Relaxed structures: amorphous SiO2/HfO2 with an oxide layer of 75% Dy and 25% Bi

Each slab has the added oxide between SiO2 below and HfO2 above. Learned potentials melted, quenched and relaxed it. DFT then relaxed only its middle, for up to 12 steps.

A slab (Bi2Dy6Hf24O108Si24), relaxed in r2SCAN:
164
Lattice="10.5 0 0 0 10.5 0 0 0 30" pbc="T T F"
O 0.076 7.246 5.447
O 2.615 6.814 5.623
O 3.907 4.44 6.028
O 7.717 6.801 5.976
O 5.443 2.107 6.114
O 1.752 9.341 6.089
O 6.523 4.466 6.165
Si 1.427 7.761 6.199
O 3.986 0.092 6.273
O 5.176 6.732 6.265
Si 9.23 7.217 6.376
Si 3.738 6.014 6.456
O 6.92 10.473 6.459
Si 5.208 3.607 6.591
O 9.103 8.836 6.562
Si 6.545 5.991 6.732
Si 5.449 0.635 6.793
Si 2.524 10.424 7.021
O 1.488 1.186 7.247
Si 8.323 10.082 7.23
O 9.348 0.839 7.432
O 9.539 5.99 7.42
O 10.342 3.313 7.461
O 1.266 7.563 7.815
Si 0.108 1.765 7.941
O 3.376 6.123 8.041
O 5.057 3.62 8.207
Si 10.142 4.735 8.241
O 5.37 0.556 8.412
O 6.45 5.825 8.383
O 2.964 9.984 8.539
O 7.96 9.428 8.656
Si 2.001 6.512 8.812
O 1.083 5.178 8.852
Si 5.653 4.68 9.27
Si 4.172 0.146 9.418
O 0.373 1.846 9.531
O 9.198 4.456 9.508
O 3.599 1.49 10.077
Si 8.35 9.343 10.239
O 4.629 5.523 10.264
O 6.492 3.766 10.372
O 2.008 6.894 10.362
O 4.51 9.553 10.521
O 9.264 0.134 10.615
O 9.17 7.976 10.658
Si 10.167 1.396 10.922
Si 9.597 4.304 11.053
O 7.085 9.409 11.201
Dy 2.767 2.881 11.316
O 0.715 4.571 11.342
O 9.372 2.742 11.444
O 6.502 1.387 11.733
Si 1.514 6.007 11.654
Si 6.212 3.002 11.847
O 8.835 5.528 11.81
Si 4.397 6.087 11.801
O 0.862 1.122 11.939
Si 9.358 7.111 12.035
O 3.986 7.632 12.035
Si 4.085 9.236 12.05
O 4.666 3.278 12.218
O 2.912 5.348 12.191
O 0.45 6.961 12.389
Si 6.701 10.426 12.434
O 2.692 9.878 12.55
O 5.521 5.738 12.823
O 7.19 3.506 13.041
O 5.274 9.829 12.988
Si 1.86 0.627 13.215
O 2.745 1.983 13.258
O 8.466 7.545 13.27
O 7.762 10.356 13.631
Dy 7.36 5.603 13.907
Bi 8.933 2.52 14.332
Dy 3.606 3.842 14.467
O 1.112 0.308 14.557
O 9.207 4.656 14.675
O 1.768 4.858 14.723
Hf 8.037 8.745 15.073
O 6.91 7.076 15.467
O 7.672 2.465 15.935
O 4.967 4.798 15.947
Hf 0.347 4.706 16.045
O 2.954 2.631 16.109
O 10.426 2.752 16.086
O 9.587 8.464 16.095
O 7.418 9.996 16.452
Dy 1.465 1.108 16.58
Bi 5.875 0.897 16.688
Hf 5.982 6.16 17.137
Hf 8.768 2.682 17.709
Dy 3.508 4.089 17.72
O 1.53 5.036 17.671
O 9.514 4.58 17.758
O 2.376 10.248 17.913
O 5.185 9.852 18.047
O 9.989 1.077 18.102
O 6.959 1.692 18.233
O 6.829 4.809 18.232
O 4.297 6.354 18.15
O 6.963 7.713 18.166
Dy 9.169 9.027 18.191
O 3.872 1.928 18.719
O 10.292 7.136 19.026
Si 6.189 8.889 18.974
Hf 0.244 4.987 19.394
Hf 3.529 10.097 19.431
O 7.415 9.81 19.487
O 0.805 3.085 19.607
O 8.43 2.968 19.706
O 0.126 9.635 19.741
O 3.613 4.416 19.863
O 2.608 8.34 20.032
O 5.041 8.39 19.985
Hf 0.282 1.209 20.115
Hf 3.869 6.564 20.136
Hf 7.246 4.662 20.174
Hf 7.179 1.315 20.257
Hf 4.081 2.607 20.516
Hf 0.746 7.941 20.51
O 5.995 3.095 20.551
O 1.762 5.979 20.643
O 5.26 0.631 20.728
O 2.215 0.699 20.725
O 9.088 5.376 20.717
O 5.643 5.793 20.806
O 9.016 0.734 20.9
O 0.291 1.816 22.439
O 3.782 1.815 22.439
O 7.288 1.811 22.437
O 0.295 7.063 22.42
O 3.778 7.063 22.421
O 7.288 7.057 22.418
O 0.29 4.533 22.632
O 3.79 4.534 22.632
O 7.289 4.529 22.623
O 0.292 9.787 22.622
O 3.788 9.788 22.622
O 7.29 9.783 22.616
Hf 2.04 0.407 22.919
Hf 5.54 0.401 22.914
Hf 9.041 0.401 22.915
Hf 5.54 5.645 22.906
Hf 9.04 5.644 22.906
Hf 2.039 5.651 22.911
Hf 0.289 3.064 24.026
Hf 3.789 3.064 24.026
Hf 7.29 3.062 24.022
Hf 0.292 8.311 24.007
Hf 3.788 8.312 24.007
Hf 7.29 8.309 24.002
O 2.039 1.768 24.402
O 5.54 1.766 24.392
O 9.039 1.764 24.394
O 2.04 4.213 24.445
O 5.543 4.21 24.445
O 9.036 4.209 24.444
O 2.038 7.018 24.385
O 5.538 7.016 24.372
O 9.041 7.014 24.374
O 2.04 9.461 24.439
O 5.542 9.457 24.434
O 9.038 9.454 24.432

A slab (Bi2Dy6Hf24O108Si24), relaxed in r2SCAN:
164
Lattice="10.5 0 0 0 10.5 0 0 0 29" pbc="T T F"
O 3.533 9.895 5.009
O 1.272 0.677 5.098
O 3.287 2.171 5.065
O 3.229 7.18 5.359
O 9.991 2.781 5.452
Si 2.821 0.724 5.612
O 2.45 4.68 5.576
O 9.232 0.253 5.801
O 5.011 3.895 5.753
Si 0.002 1.269 5.859
O 7.404 2.807 5.909
Si 3.462 3.5 5.972
Si 3.416 8.642 6.04
Si 2.376 6.126 6.27
Si 8.826 3.444 6.38
O 0.836 6.633 6.432
O 8.62 5.064 6.479
Si 6.089 3.212 6.756
O 1.993 8.897 6.836
O 7.237 9.408 6.927
O 4.726 8.61 6.973
Si 8.752 9.887 7.101
O 3.221 0.674 7.218
O 6.768 6.92 7.172
O 9.786 8.64 7.273
O 0.48 1.343 7.419
Si 0.744 7.982 7.362
O 5.498 1.942 7.578
O 3.233 3.182 7.571
Si 7.53 5.58 7.595
Si 6.188 8.374 7.591
O 6.457 4.384 7.808
O 3.021 6.167 7.785
O 9.069 2.975 7.922
Si 3.953 1.817 8.12
O 8.807 0.345 8.42
Si 9.789 1.639 8.479
O 1.07 7.567 8.889
O 8.345 5.942 8.975
Si 2.619 7.081 9.126
O 6.178 8.486 9.18
O 3.385 8.514 9.431
O 3.76 0.989 9.54
O 10.259 2.071 9.968
Si 3.522 9.965 10.241
O 2.709 5.95 10.273
O 0.107 5.251 10.352
Si 9 5.44 10.361
O 8.365 3.974 10.647
Si 6.233 8.885 10.735
O 7.67 9.562 10.995
Si 9.224 2.685 11.089
O 4.92 9.787 11.069
O 2.18 10.013 11.158
O 8.136 1.547 11.309
Si 1.464 5.544 11.253
O 8.598 6.379 11.647
O 6.206 7.561 11.672
Si 8.411 0.101 11.992
O 1.847 4.149 12.045
O 10.059 10.247 11.981
O 1.234 6.794 12.174
Si 1.162 10.481 12.341
O 9.993 3.051 12.468
O 1.582 1.525 12.578
Si 7.388 6.971 12.62
Si 1.055 3.026 12.916
O 7.759 0.193 13.421
Bi 5.929 3.897 13.447
Dy 10.358 7.609 13.476
O 8.189 8.02 13.53
O 6.664 5.893 13.591
O 1.349 9.571 13.697
O 1.221 3.189 14.514
O 4.49 4.683 14.725
O 0.046 5.9 14.708
O 7.253 3.285 14.931
Dy 8.152 9.703 15.205
O 10.057 0.499 15.329
O 4.998 2.046 15.402
Dy 3.171 3.226 15.718
O 10.099 8.383 15.743
Dy 5.492 6.463 15.796
Hf 1.107 9.814 15.754
Si 6.465 2.311 15.981
Dy 10.377 2.392 16.134
O 2.111 8.009 16.095
O 6.616 8.281 16.103
O 7.516 1.106 16.255
O 1.94 1.168 16.349
Hf 0.622 6.524 16.384
O 2.14 5.08 16.616
O 7.015 5.396 16.592
O 6.415 2.849 17.6
O 9.669 5.785 17.732
O 4.53 6.555 17.931
O 9.036 2.909 17.992
O 1.132 2.987 18.049
O 3.638 3.001 18.028
Bi 7.718 8.281 18.011
O 9.202 10.409 18.004
Dy 2.982 8.189 18.129
O 3.881 10.204 18.122
Hf 7.757 4.643 18.164
O 1.286 9.785 18.187
O 6.545 10.118 18.186
Hf 2.438 1.129 18.416
Hf 7.682 1.224 18.401
Hf 2.367 4.688 18.587
O 1.449 6.683 18.655
O 7.433 6.432 19.057
Hf 5.016 2.965 19.606
O 6.263 4.492 19.624
Hf 10.308 10.104 19.6
Hf 10.319 2.944 19.686
Hf 10.213 6.265 19.666
Hf 5.467 6.485 19.741
Hf 5.167 10.051 19.684
O 6.303 8.35 19.837
O 1.029 1.237 19.886
O 6.257 1.399 19.884
O 0.989 4.614 20.026
O 9.579 8.21 19.994
O 3.699 1.292 20.123
O 8.979 1.256 20.14
O 9 4.606 20.113
O 3.777 4.753 20.084
O 3.812 8.243 20.154
O 4.932 2.975 21.788
O 10.185 2.969 21.804
O 4.933 6.476 21.784
O 10.184 6.471 21.805
O 4.931 9.977 21.787
O 10.183 9.968 21.802
O 2.407 2.975 21.986
O 7.658 2.978 21.993
O 2.404 6.474 21.981
O 7.66 6.479 21.993
O 2.404 9.972 21.983
O 7.656 9.981 21.994
Hf 3.524 1.224 22.269
Hf 8.775 1.227 22.288
Hf 3.523 4.726 22.268
Hf 8.775 4.727 22.289
Hf 3.523 8.224 22.266
Hf 8.774 8.23 22.287
Hf 0.944 2.971 23.383
Hf 6.185 2.978 23.376
Hf 0.943 6.472 23.383
Hf 6.185 6.479 23.373
Hf 0.942 9.97 23.381
Hf 6.183 9.98 23.376
O 4.893 1.231 23.744
O 4.892 4.732 23.742
O 4.892 8.229 23.74
O 2.094 1.221 23.8
O 7.335 1.231 23.811
O 10.152 1.221 23.757
O 2.09 4.726 23.801
O 7.332 4.729 23.805
O 10.147 4.72 23.762
O 2.091 8.219 23.801
O 7.332 8.23 23.806
O 10.147 8.228 23.76

A slab (Bi2Dy6Hf24O108Si24), relaxed in r2SCAN:
164
Lattice="10.5 0 0 0 10.5 0 0 0 29" pbc="T T F"
O 6.418 1.572 5.176
O 6.151 4.342 5.202
O 4.098 6.416 5.177
O 1.29 6.825 5.221
O 8.534 3.008 5.349
O 9.166 7.465 5.321
O 7.341 9.453 5.482
O 0.769 2.7 5.748
Si 6.956 3.012 5.745
O 4.811 10.078 5.741
O 10.021 4.987 5.811
Si 5.498 5.743 5.809
O 6.619 6.899 5.753
Si 6.309 0.128 5.935
Si 2.75 7.057 5.916
Si 10.364 6.546 5.951
Si 7.791 7.989 6.036
O 2.774 8.665 6.147
O 2.642 0.963 6.206
Si 9.867 3.431 6.156
Si 3.431 10.082 6.569
Si 2.055 2.389 6.704
O 3.116 3.634 6.724
O 5.06 5.32 7.315
O 2.64 6.227 7.31
O 6.863 2.955 7.378
O 6.517 0.387 7.52
O 10.346 6.828 7.562
O 8.091 8.083 7.643
O 9.66 3.035 7.731
Si 3.524 4.917 7.668
O 3.594 10.123 8.176
O 1.585 2.335 8.262
Si 6.589 1.735 8.405
Si 9.029 7.041 8.482
O 8.13 5.674 8.656
Si 0.264 3.022 8.931
O 5.071 1.697 9.079
O 3.669 4.775 9.31
Si 4.162 0.392 9.483
O 7.701 1.625 9.526
O 0.687 4.463 9.469
O 9.406 7.617 9.929
O 6.315 3.93 10.001
Si 7.326 5.264 9.993
O 10.18 2.135 10.148
O 5.98 6.225 10.196
Si 5.007 4.898 10.326
O 5.07 9.83 10.299
O 9.271 10.19 10.264
O 2.873 0.847 10.355
Si 8.901 1.224 10.504
Dy 1.978 4.894 11.044
Si 8.906 8.783 10.966
O 7.293 8.635 11.073
O 8.368 5.109 11.219
Si 5.828 9.098 11.522
O 4.249 4.706 11.722
Si 2.503 1.423 11.828
O 2.035 2.994 11.847
O 8.388 1.477 12.023
O 4.904 7.91 12.122
O 0.363 5.756 12.311
O 9.622 8.645 12.366
O 4.051 1.429 12.534
Si 9.383 5.103 12.479
O 6.01 10.191 12.748
O 1.439 0.741 12.771
O 9.616 3.544 12.947
Si 8.505 2.368 13.359
Si 4.785 0.36 13.543
Dy 4.902 3.534 13.624
O 8.783 5.958 13.702
O 7.135 3.063 13.874
Dy 10.422 7.545 13.899
Dy 0.886 2.55 14.083
O 5.57 5.536 14.101
Bi 4.529 7.503 14.112
O 3.872 9.744 14.233
O 9.185 1.659 14.646
O 2.959 3.151 14.565
O 1.884 7.972 14.62
O 5.197 1.358 14.753
O 6.683 7.799 14.941
Bi 7.269 5.614 15.303
O 1.641 0.995 15.574
O 9.162 8.067 15.748
Hf 2.42 9.445 15.836
O 7.582 10.313 15.835
Si 7.647 8.727 15.948
Dy 7.04 1.914 15.997
O 5.248 3.472 16.047
O 0.297 3.778 15.956
Hf 3.607 2.046 16.083
Dy 10.179 0.703 16.868
O 3.818 8.408 16.98
O 3.505 0.333 17.118
O 0.884 9.277 17.054
O 7.143 8.205 17.406
O 8.652 2.548 17.494
O 6.392 5.687 17.541
O 3.267 3.02 17.716
O 9.232 5.847 17.725
Hf 10.205 3.951 17.768
O 3.9 5.805 17.897
Hf 10.02 7.847 17.855
O 6.093 2.16 18.075
Hf 5.054 4.07 18.11
Hf 5.234 7.378 18.075
O 9.132 9.659 18.085
O 0.627 1.983 18.363
O 1.13 7.199 18.708
O 5.589 9.669 18.816
Hf 3.689 9.757 18.813
O 1.23 4.428 19.047
Hf 7.611 2.511 19.341
Hf 7.732 5.844 19.283
Hf 2.498 6.004 19.342
Hf 7.552 9.295 19.331
Hf 2.233 2.61 19.381
O 6.426 4.241 19.594
O 8.953 4.112 19.746
O 6.424 7.373 19.673
O 8.937 7.662 19.704
O 3.731 7.77 19.671
O 8.256 0.693 19.845
O 3.406 0.922 19.809
O 3.681 4.156 19.863
O 2.415 2.463 21.463
O 7.665 2.463 21.466
O 2.415 5.965 21.463
O 7.665 5.964 21.466
O 2.416 9.463 21.463
O 7.665 9.461 21.465
O 4.944 2.462 21.661
O 10.192 2.46 21.666
O 4.944 5.961 21.66
O 10.193 5.96 21.664
O 4.943 9.462 21.66
O 10.194 9.46 21.663
Hf 3.832 0.713 21.948
Hf 3.832 4.213 21.946
Hf 3.831 7.712 21.946
Hf 9.082 0.708 21.95
Hf 9.081 4.209 21.951
Hf 9.081 7.709 21.951
Hf 1.17 9.458 23.05
Hf 6.417 9.461 23.05
Hf 1.168 2.459 23.05
Hf 6.417 2.461 23.051
Hf 1.169 5.959 23.051
Hf 6.418 5.961 23.051
O 2.465 0.711 23.42
O 7.714 0.71 23.423
O 2.464 4.211 23.419
O 7.713 4.213 23.424
O 2.465 7.712 23.422
O 7.714 7.712 23.425
O 0.023 0.708 23.476
O 5.272 0.712 23.473
O 0.023 4.21 23.479
O 5.272 4.213 23.474
O 0.025 7.709 23.475
O 5.273 7.712 23.472

A slab (Bi2Dy6Hf24O108Si24), relaxed in r2SCAN:
164
Lattice="10.5 0 0 0 10.5 0 0 0 29" pbc="T T F"
O 5.259 4.156 5.133
O 2.559 4.74 5.063
O 4.433 6.752 5.077
O 10.474 4.151 5.4
Si 4.066 5.213 5.511
O 2.59 8.597 5.51
O 5.955 1.586 5.618
O 5.133 9.379 5.573
O 7.864 3.404 5.811
O 10.284 9.016 5.788
Si 4.122 8.143 5.916
Si 6.244 3.152 5.997
Si 1.242 4.993 6.015
O 0.971 6.608 6.046
O 7.634 10.082 6.074
Si 6.064 0.06 6.231
Si 1.165 8.214 6.217
Si 9.262 3.897 6.475
Si 8.955 9.348 6.713
O 3.843 5.244 7.11
O 9.126 5.378 7.117
O 8.441 7.936 7.287
O 5.896 3.523 7.543
O 4.256 7.725 7.514
O 1.379 4.453 7.566
O 5.434 0.229 7.731
O 9.848 2.943 7.69
O 1.408 8.662 7.75
O 6.817 6.023 7.891
O 9.446 10.3 7.927
Si 8.358 6.497 7.967
Si 3.867 6.323 8.304
Si 6.134 4.733 8.604
Si 0.545 3.571 8.664
O 2.541 6.532 9.102
Si 1.543 7.793 9.09
O 0.167 7.024 9.182
Si 5.613 0.2 9.32
O 4.871 5.517 9.307
O 1.601 2.625 9.421
Si 8.834 10.401 9.511
O 8.48 6.389 9.613
O 7.158 10.248 9.556
O 7.001 4.078 9.79
O 10.395 4.489 9.829
O 4.466 9.684 9.904
O 5.289 1.634 10.021
O 9.215 1.328 10.232
Si 9.981 5.989 10.188
O 1.991 8.601 10.374
O 9.29 9.182 10.424
O 2.255 0.523 10.712
Si 3.098 9.669 10.806
Si 1.932 2.072 10.918
Si 7.156 4.181 11.405
Si 4.917 2.08 11.546
Dy 7.962 7.862 11.453
O 3.354 2.625 11.573
Si 9.437 2.026 11.715
O 9.983 6.406 11.713
O 0.584 2.315 11.811
O 8.585 3.464 11.771
O 7.056 5.705 11.925
O 5.952 3.235 12.054
O 3.548 9.341 12.309
O 6.158 8.666 12.36
O 5.244 0.789 12.501
Si 5.029 9.681 12.891
O 8.884 1.248 12.998
O 8.48 7.767 13.632
Dy 10.441 6.83 13.798
O 1.873 7.525 13.934
Dy 6.405 6.489 13.962
O 4.366 6.576 14.195
Dy 7.587 2.268 14.492
O 4.947 9.548 14.486
O 7.209 4.543 14.571
Si 3.019 6.959 14.901
O 5.386 2.136 15.438
O 10.423 5.467 15.513
Dy 8.311 8.96 15.486
O 7.235 0.311 15.556
O 2.547 5.502 15.633
O 9.142 2.85 15.984
Bi 1.573 9.925 15.955
Hf 5.289 0.153 16.068
O 7.01 7.324 16.057
O 3.034 8.046 16.147
O 10.256 8.189 16.063
Dy 8.384 5.016 16.218
O 3.277 0.625 16.261
Si 1.201 5.258 16.486
Bi 3.855 2.852 16.73
O 1.111 3.855 17.262
O 0.816 0.958 17.589
O 5.422 3.999 17.742
O 5.071 9.207 17.673
O 1.273 6.327 17.779
O 8.407 9.028 17.828
Hf 10.014 2.505 17.85
O 1.513 9.028 17.947
O 5.156 1.366 17.956
O 8.555 6.481 17.996
O 8.31 1.322 18.119
O 8.256 3.885 18.055
O 4.942 6.635 18.069
Hf 6.701 7.767 18.189
Hf 3.326 7.875 18.218
Hf 10.161 7.888 18.175
Hf 6.728 2.629 18.563
O 3.18 4.095 19.298
Hf 4.886 0.003 19.512
Hf 1.417 0.104 19.456
O 10.261 3.974 19.481
Hf 1.471 5.06 19.532
Hf 4.907 5.134 19.457
Hf 8.43 10.382 19.509
Hf 8.507 5.196 19.593
O 3.296 9.254 19.634
O 6.653 9.275 19.638
O 10.181 9.282 19.64
O 3.121 1.217 19.929
O 10.228 1.314 19.924
O 3.067 6.582 19.875
O 6.771 6.559 19.884
O 10.227 6.554 19.929
O 6.64 1.265 20.049
O 6.643 4.023 19.991
O 1.428 0.152 21.613
O 4.926 0.152 21.613
O 8.429 0.152 21.613
O 1.426 5.403 21.611
O 4.928 5.403 21.612
O 8.429 5.403 21.61
O 1.428 2.677 21.805
O 4.928 2.678 21.807
O 8.425 2.678 21.805
O 1.427 7.929 21.803
O 4.927 7.929 21.806
O 8.427 7.928 21.805
Hf 3.177 1.563 22.096
Hf 6.676 1.563 22.096
Hf 10.176 1.563 22.095
Hf 3.176 6.814 22.094
Hf 6.676 6.814 22.094
Hf 10.176 6.813 22.093
Hf 1.428 4.149 23.194
Hf 4.928 4.149 23.195
Hf 8.427 4.15 23.195
Hf 1.427 9.399 23.195
Hf 4.928 9.399 23.196
Hf 8.428 9.399 23.196
O 3.177 0.193 23.571
O 6.677 0.192 23.57
O 10.178 0.194 23.57
O 3.177 3.002 23.621
O 6.676 3.001 23.623
O 10.176 3.002 23.618
O 3.176 5.443 23.568
O 6.679 5.443 23.568
O 10.176 5.444 23.568
O 3.176 8.251 23.62
O 6.678 8.251 23.622
O 10.178 8.251 23.619

A slab (Bi2Dy6Hf24O108Si24), relaxed in r2SCAN:
164
Lattice="10.5 0 0 0 10.5 0 0 0 29" pbc="T T F"
O 8.712 0.802 5.124
O 0.924 1.578 5.238
O 3.571 0.845 5.291
O 3.072 6.178 5.279
O 9.361 3.34 5.366
O 2.744 3.464 5.379
O 6.132 10.405 5.522
O 8.337 8.736 5.565
Si 9.87 1.815 5.703
O 0.664 5.128 5.687
O 4.128 8.732 5.749
Si 2.43 1.911 5.808
O 8.807 6.131 5.775
Si 2.249 4.91 5.928
Si 7.721 10.218 5.867
Si 4.583 10.281 6.049
Si 9.651 4.77 6.109
Si 3.612 7.319 6.336
Si 8.448 7.494 6.605
O 4.711 6.505 7.214
O 9.931 1.533 7.307
O 7.008 7.413 7.299
O 2.352 7.602 7.345
O 2.51 1.845 7.435
O 7.852 10.403 7.48
O 2.392 4.998 7.553
O 4.439 0.126 7.652
O 9.295 4.494 7.682
O 9.434 7.773 7.883
O 7.606 2.42 7.976
O 6.715 4.896 8.064
Si 6.062 6.389 8.074
Si 8.604 1.15 8.161
Si 7.96 3.932 8.434
Si 2.115 6.365 8.384
Si 3.667 1.329 8.453
O 4.771 2.489 8.829
O 0.646 6.293 9.019
Si 10.022 7.42 9.324
O 5.926 6.842 9.639
O 2.987 0.632 9.737
O 8.848 0.906 9.686
O 3.066 6.531 9.703
O 8.283 4.103 10.05
O 8.833 6.686 10.172
O 0.073 8.636 10.162
O 5.138 4.514 10.327
Si 4.868 2.954 10.41
Si 5.626 5.908 10.915
Dy 10.148 0.04 10.974
Si 8.517 5.38 11.013
Si 2.583 1.308 11.154
O 3.47 2.666 11.206
O 1.045 1.648 11.298
Si 2.93 6.714 11.298
O 5.979 2.307 11.422
O 7.041 5.67 11.796
O 2.585 8.211 11.763
O 1.801 5.695 11.88
O 4.457 6.463 11.883
O 9.592 5.195 12.227
O 2.923 0.231 12.341
O 9.199 0.314 12.863
Si 0.589 5.398 12.92
Si 5.838 2.564 13.034
Si 2.633 9.266 12.983
O 6.803 9.454 13.133
O 5.144 3.978 13.477
O 1.083 9.297 13.578
O 7.336 2.746 13.73
Si 8.242 9.86 13.669
O 0.879 4.127 13.836
O 4.91 1.537 13.851
O 0.541 6.703 13.912
Bi 0.908 2.024 14.011
O 9.089 8.461 14.102
Dy 6.883 5.06 14.206
O 3.649 8.932 14.158
Si 0.196 8.206 14.406
Dy 5.438 10.068 14.673
O 7.93 10.453 15.197
O 9.926 1.96 15.519
Dy 4.285 2.975 15.647
O 2.276 1.998 15.69
Hf 7.906 2.061 15.68
O 5.075 5.224 15.738
O 7.597 6.453 15.841
Bi 3.341 6.494 15.967
O 0.285 8.35 15.999
O 7.255 3.955 16.08
O 5.949 1.42 16.24
O 6.048 8.644 16.206
Dy 8.34 8.489 16.409
O 2.353 4.721 16.584
Hf 6.539 5.53 17.236
Dy 0.753 1.498 17.349
O 8.12 2.032 17.702
O 4.663 6.782 17.796
O 2.087 7.032 17.821
O 9.749 10.045 17.776
O 1.897 10.163 17.802
O 4.922 3.208 17.902
O 10.382 3.483 17.934
O 10.007 6.743 17.947
Hf 0.91 5.159 17.97
O 4.564 10.409 18.047
Hf 5.648 8.677 18.121
Hf 0.741 8.597 18.202
Hf 6.073 1.45 18.331
O 7.283 7.37 18.32
O 7.101 10.027 18.454
O 7.669 4.856 18.843
O 2.317 1.899 19.032
Hf 8.839 3.201 19.348
Hf 3.109 0.019 19.413
O 2.234 4.961 19.426
Hf 8.745 0.041 19.492
Hf 3.649 3.397 19.479
Hf 8.753 6.594 19.495
Hf 3.385 6.803 19.515
O 2.118 8.609 19.768
O 10.067 1.53 19.868
O 7.428 1.691 19.921
O 4.723 8.422 19.941
O 9.729 8.555 19.877
O 4.692 1.579 19.974
O 9.989 5.037 19.963
O 4.69 5.155 19.982
O 3.543 3.307 21.587
O 8.797 3.325 21.586
O 3.548 6.796 21.593
O 8.8 6.825 21.585
O 3.542 10.32 21.596
O 8.795 10.314 21.594
O 0.82 3.318 21.788
O 6.072 3.316 21.774
O 0.827 6.819 21.785
O 6.073 6.813 21.776
O 0.821 10.316 21.801
O 6.067 10.317 21.79
Hf 4.951 1.568 22.076
Hf 10.208 1.568 22.079
Hf 4.952 5.063 22.07
Hf 10.207 5.071 22.072
Hf 4.959 8.562 22.074
Hf 10.208 8.566 22.084
Hf 2.292 3.314 23.175
Hf 7.536 3.321 23.167
Hf 2.291 6.81 23.177
Hf 7.541 6.816 23.167
Hf 2.292 10.314 23.184
Hf 7.539 10.318 23.175
O 8.828 1.575 23.541
O 3.581 5.054 23.547
O 8.828 5.075 23.537
O 3.583 8.558 23.541
O 1.141 1.569 23.609
O 3.582 1.567 23.553
O 6.389 1.573 23.6
O 1.138 5.069 23.605
O 6.387 5.067 23.596
O 1.143 8.561 23.614
O 6.392 8.564 23.598
O 8.831 8.567 23.55

A slab (Bi2Dy6Hf24O108Si24), relaxed in r2SCAN:
164
Lattice="10.5 0 0 0 10.5 0 0 0 29" pbc="T T F"
O 4.519 5.859 5.013
O 4.384 8.617 5.114
O 6.736 7.377 5.152
O 4.951 3.143 5.347
O 5.227 0.574 5.549
O 8.844 5.83 5.49
Si 5.155 7.275 5.536
O 8.979 3.137 5.689
O 2.621 10.382 5.802
O 0.638 4.596 5.946
Si 4.517 4.554 6.004
Si 4.161 9.939 6.021
Si 8.043 7.101 6.087
O 9.036 8.365 6.149
O 8.569 0.456 6.195
Si 9.541 4.578 6.206
O 1.422 2.11 6.257
Si 5.426 1.963 6.364
Si 8.461 1.982 6.711
O 3.075 4.313 6.697
Si 1.598 0.597 6.837
Si 1.624 3.633 6.811
O 6.899 2.22 6.93
Si 9.264 9.726 6.985
O 0.322 10.137 7.03
O 5.689 4.797 7.111
O 5.017 7.252 7.162
O 7.51 6.721 7.584
O 4.508 1.939 7.718
O 4.37 9.854 7.66
O 9.303 4.631 7.839
Si 6.006 6.187 7.883
O 9.339 2.092 8.092
O 2.257 0.732 8.316
O 1.1 3.578 8.364
Si 3.866 0.668 8.502
O 8.564 9.489 8.452
Si 10.008 3.449 8.724
O 5.722 6.152 9.468
O 4.319 0.502 10.015
Si 8.283 9.533 10.061
O 6.698 9.869 10.133
O 9.699 3.521 10.265
O 4.516 8.378 10.503
Si 5.205 9.847 10.724
O 9.141 0.177 10.827
Si 5.073 6.879 10.784
O 8.497 8.061 10.773
Bi 7.697 3.499 10.858
O 3.91 5.886 11.334
O 8.23 5.397 11.554
O 2.527 3.58 11.776
Si 7.893 6.939 11.787
O 6.267 7.097 11.859
O 0.433 1.73 12.131
Si 9.438 1.026 12.235
O 5.242 3.737 12.229
Si 3.792 4.505 12.191
O 5.276 10.334 12.243
O 8.295 2.209 12.381
Si 1.428 2.835 12.785
O 0.527 4.109 13.314
O 8.47 7.227 13.321
O 9.33 10.499 13.469
O 3.705 4.873 13.823
Si 4.779 10.296 13.757
O 3.285 9.776 13.933
O 2.26 2.242 14.021
Bi 5.543 3.707 14.391
O 5.031 1.267 14.543
Si 8.116 6.255 14.616
O 5.936 9.45 14.596
Si 0.318 4.954 14.651
O 6.59 5.716 14.706
O 1.193 6.349 14.751
O 9.218 5.094 14.858
Dy 9.208 9.228 15.139
Dy 2.55 8.788 15.629
Hf 2.868 5.491 15.68
O 3.919 7.117 15.669
O 8.188 7.33 15.802
O 1.063 4.194 15.941
O 10.464 1.672 15.974
Hf 6.111 0.478 16.107
Dy 2.083 2.107 16.093
O 7.69 1.843 16.166
O 3.966 3.892 16.249
Dy 5.976 7.679 16.16
O 0.535 9.345 16.3
O 7.5 9.631 16.539
O 4.335 9.822 16.541
Si 9.159 1.797 16.847
O 2.538 5.744 17.776
O 5.73 5.837 17.914
O 2.329 0.516 18.005
O 9.24 0.569 17.987
O 9.297 3.023 17.969
O 9.353 5.781 18.115
O 2.41 8.477 18.13
O 5.9 0.512 18.179
O 2.42 3.111 18.209
O 5.773 3.161 18.221
Dy 0.614 4.535 18.284
Dy 7.556 4.559 18.328
O 5.873 8.457 18.291
Hf 4.155 4.402 18.422
O 9.34 8.569 18.393
Hf 0.626 9.662 18.376
Hf 7.626 9.69 18.65
Hf 4.073 9.783 18.554
Hf 2.298 1.825 19.742
Hf 5.827 7.013 19.743
Hf 9.376 7.017 19.703
Hf 2.389 7.079 19.682
O 0.539 0.67 19.817
Hf 5.869 1.901 19.77
Hf 9.347 1.875 19.817
O 4.075 0.738 19.942
O 4.075 5.891 19.897
O 0.719 5.997 19.886
O 7.545 5.973 19.946
O 7.643 0.686 20.016
O 0.721 8.494 20.121
O 0.534 3.182 20.164
O 4.107 3.234 20.19
O 7.645 3.204 20.168
O 7.554 8.439 20.229
O 4.088 8.457 20.166
O 2.358 7.32 21.841
O 5.851 7.315 21.845
O 9.35 7.316 21.842
O 2.361 2.064 21.866
O 5.854 2.062 21.867
O 9.348 2.061 21.868
O 2.36 9.847 22.039
O 5.863 9.845 22.042
O 9.358 9.845 22.04
O 2.358 4.59 22.051
O 5.853 4.588 22.061
O 9.354 4.587 22.057
Hf 0.606 3.475 22.349
Hf 0.609 8.73 22.32
Hf 4.11 8.727 22.321
Hf 7.608 8.727 22.324
Hf 4.105 3.472 22.353
Hf 7.603 3.474 22.355
Hf 2.361 0.806 23.444
Hf 5.861 0.806 23.446
Hf 9.358 0.805 23.445
Hf 2.357 6.068 23.43
Hf 5.854 6.068 23.437
Hf 9.355 6.068 23.432
O 0.608 2.101 23.819
O 4.107 2.1 23.828
O 7.603 2.102 23.829
O 0.605 7.36 23.791
O 4.103 7.36 23.799
O 7.603 7.36 23.8
O 0.608 4.92 23.866
O 4.102 4.918 23.874
O 7.606 4.92 23.872
O 0.61 10.158 23.858
O 4.111 10.156 23.858
O 7.612 10.157 23.863
